Relaxed surfaces of ZrNb3N3 (Pm-3m)

Miller indices refer to the conventional cell with roughly a = 4.4 Å. A slab's termination, or an adsorbate's site, needn't be the most stable one. Unless it was free, the lattice is the bulk crystal's, which may come from another functional.

A (100) slab (12 N, 12 Nb and 4 Zr atoms), relaxed in PBEsol with the first 14 atoms held:
28
Lattice="4.392 0 0 0 4.392 0 0 0 30.3721" pbc="T T F"
Zr 0 0 11.892
N 2.196 0 11.892
N 0 2.196 11.892
Nb 2.196 2.196 11.892
N 0 0 14.088
Nb 2.196 0 14.088
Nb 0 2.196 14.088
Zr 0 0 16.284
N 2.196 0 16.284
N 0 2.196 16.284
Nb 2.196 2.196 16.284
N 0 0 18.48
Nb 2.196 0 18.48
Nb 0 2.196 18.48
N 2.196 0 7.426
N 0 2.196 7.426
Zr 0 0 7.582
Nb 2.196 2.196 7.717
N 0 0 9.696
Nb 2.196 0 9.695
Nb 0 2.196 9.695
Zr 0 0 20.666
N 2.196 0 20.671
N 0 2.196 20.671
Nb 2.196 2.196 20.709
Nb 2.196 0 22.725
Nb 0 2.196 22.725
N 0 0 23.033
